Relaxed structures: Ni(001) on YF3(111) (β-YF3 structure)

The metal film is strained to fit the substrate, and the learned potential PET-MAD placed it. DFT then relaxed the substrate's upper half and the film's two nearest planes, with the rest of the film rigid.

The substrate's slab alone (36 F and 12 Y atoms), relaxed in r2SCAN+rVV10:
48
Lattice="7.7072 0 0 2.4516 7.7232 0 0 0 26.9202" pbc="T T F"
F 6.72 6.795 5.5
F 1.054 1.328 5.818
F 6.737 3.662 6.091
F 4.523 5.338 6.112
Y 4.762 7.451 6.529
F 4.141 1.261 6.56
F 2.615 3.462 6.693
Y 8.161 7.324 7.004
Y 4.777 3.373 7.166
F 6.476 1.601 7.388
F 2.681 6.955 7.369
Y 8.327 2.959 7.475
F 8.568 5.274 7.773
F 6.22 6.739 8.098
F 2.011 1.221 8.188
F 6.459 3.982 8.595
F 4.11 4.926 8.676
F 4.42 2.166 9.217
F 8.524 7.484 9.17
F 1.962 3.548 9.325
Y 2.243 5.787 9.659
F 7.787 1.859 9.787
F 4.093 7.111 9.885
Y 5.788 5.578 10.059
Y 2.265 1.579 10.375
F 3.97 0.038 10.596
F 7.985 5.317 10.629
Y 5.826 1.395 10.816
F 6.123 3.598 11.156
F 3.645 4.945 11.255
F 9.69 7.387 11.299
F 3.944 2.236 11.784
F 1.581 3.168 11.873
F 6.063 5.908 12.283
F 1.838 0.418 12.361
F 7.194 1.879 12.712
Y 7.434 4.183 13.036
F 5.379 0.195 13.118
F 9.28 5.537 13.074
Y 3.272 3.765 13.304
Y 10.058 7.541 13.453
F 5.433 3.677 13.788
F 3.916 5.882 13.887
Y 5.746 7.421 13.922
F 3.531 1.807 14.356
F 1.322 3.485 14.4
F 6.99 5.815 14.663
F 1.339 0.343 14.961

The strained film alone (36 Ni atoms), relaxed in r2SCAN+rVV10:
36
Lattice="7.7072 0 0 2.4516 7.7232 0 0 0 26.9202" pbc="T T F"
Ni 1.623 1.415 17.224
Ni 4.192 1.415 17.224
Ni 6.761 1.415 17.224
Ni 1.584 3.991 17.221
Ni 4.153 3.991 17.221
Ni 6.722 3.991 17.221
Ni 4.114 6.567 17.224
Ni 6.683 6.567 17.224
Ni 9.252 6.567 17.224
Ni 0.358 0.129 18.777
Ni 2.927 0.129 18.777
Ni 5.496 0.129 18.777
Ni 2.888 2.704 18.771
Ni 5.457 2.704 18.771
Ni 8.026 2.704 18.771
Ni 2.849 5.278 18.771
Ni 5.418 5.278 18.771
Ni 7.987 5.278 18.771
Ni 1.621 1.415 20.436
Ni 4.19 1.415 20.436
Ni 6.759 1.415 20.436
Ni 1.582 3.989 20.436
Ni 4.151 3.989 20.436
Ni 6.72 3.989 20.436
Ni 4.112 6.564 20.436
Ni 6.681 6.564 20.436
Ni 9.25 6.564 20.436
Ni 0.356 0.128 22.169
Ni 2.925 0.128 22.169
Ni 5.494 0.128 22.169
Ni 2.886 2.702 22.169
Ni 5.455 2.702 22.169
Ni 8.024 2.702 22.169
Ni 2.847 5.277 22.169
Ni 5.416 5.277 22.169
Ni 7.985 5.277 22.169
